Relaxed crystal structures

FeAlCrO4 (Imma), relaxed in HSE06:
{"group": "Imma", "cell": {"a": 5.783, "b": 5.95, "c": 8.158}, "sites": [["Fe", "4e", 0, 0.25, 0.6348], ["Al", "4c", 0.25, 0.25, 0.25], ["Cr", "4a", 0, 0, 0], ["O", "8h", 0, 0.0364, 0.2426], ["O", "8i", 0.226, 0.25, 0.0181]]}

LiCrVO4 (Imma), relaxed in HSE06:
{"group": "Imma", "cell": {"a": 5.868, "b": 5.877, "c": 8.103}, "sites": [["Li", "4e", 0, 0.25, 0.6243], ["Cr", "4a", 0, 0, 0], ["V", "4c", 0.25, 0.25, 0.25], ["O", "8h", 0, 0.0284, 0.2428], ["O", "8i", 0.227, 0.25, 0.0198]]}

MgFeCrO4 (Imma), relaxed in HSE06:
{"group": "Imma", "cell": {"a": 5.928, "b": 5.942, "c": 8.361}, "sites": [["Mg", "4e", 0, 0.25, 0.6266], ["Fe", "4c", 0.25, 0.25, 0.25], ["Cr", "4a", 0, 0, 0], ["O", "8h", 0, 0.0199, 0.2377], ["O", "8i", 0.2251, 0.25, 0.008]]}

ZnFeCrO4 (Imma), relaxed in HSE06:
{"group": "Imma", "cell": {"a": 5.924, "b": 5.939, "c": 8.363}, "sites": [["Zn", "4e", 0, 0.25, 0.6265], ["Fe", "4c", 0.25, 0.25, 0.25], ["Cr", "4a", 0, 0, 0], ["O", "8h", 0, 0.0205, 0.2372], ["O", "8i", 0.2243, 0.25, 0.0086]]}

LiCrTiO4 (Imma), relaxed in HSE06:
{"group": "Imma", "cell": {"a": 5.895, "b": 5.854, "c": 8.273}, "sites": [["Li", "4e", 0, 0.25, 0.6208], ["Cr", "4a", 0, 0, 0], ["Ti", "4c", 0.25, 0.25, 0.25], ["O", "8h", 0, 0.0278, 0.2409], ["O", "8i", 0.2262, 0.25, 0.0166]]}

MgAlCrO4 (Imma), relaxed in HSE06:
{"group": "Imma", "cell": {"a": 5.757, "b": 5.816, "c": 8.243}, "sites": [["Mg", "4e", 0, 0.25, 0.6252], ["Al", "4c", 0.25, 0.25, 0.25], ["Cr", "4a", 0, 0, 0], ["O", "8h", 0, 0.0294, 0.2407], ["O", "8i", 0.2319, 0.25, 0.0193]]}

ZnAlCrO4 (Imma), relaxed in HSE06:
{"group": "Imma", "cell": {"a": 5.759, "b": 5.818, "c": 8.235}, "sites": [["Zn", "4e", 0, 0.25, 0.6263], ["Al", "4c", 0.25, 0.25, 0.25], ["Cr", "4a", 0, 0, 0], ["O", "8h", 0, 0.0311, 0.2403], ["O", "8i", 0.2307, 0.25, 0.0194]]}

LiCrGeO4 (Imma), relaxed in HSE06:
{"group": "Imma", "cell": {"a": 5.745, "b": 5.832, "c": 8.232}, "sites": [["Li", "4e", 0, 0.25, 0.6175], ["Cr", "4a", 0, 0, 0], ["Ge", "4c", 0.25, 0.25, 0.25], ["O", "8h", 0, 0.0303, 0.2416], ["O", "8i", 0.2308, 0.25, 0.0231]]}

LiCrSnO4 (Imma), relaxed in HSE06:
{"group": "Imma", "cell": {"a": 5.899, "b": 6.216, "c": 8.535}, "sites": [["Li", "4e", 0, 0.25, 0.6265], ["Cr", "4c", 0.25, 0.25, 0.25], ["Sn", "4a", 0, 0, 0], ["O", "8h", 0, 0.032, 0.2387], ["O", "8i", 0.2329, 0.25, 0.0139]]}

LiCoCrO4 (Imma), relaxed in HSE06:
{"group": "Imma", "cell": {"a": 5.711, "b": 5.75, "c": 7.903}, "sites": [["Li", "4e", 0, 0.25, 0.6258], ["Co", "4c", 0.25, 0.25, 0.25], ["Cr", "4a", 0, 0, 0], ["O", "8h", 0, 0.0302, 0.236], ["O", "8i", 0.2216, 0.25, 0.0084]]}
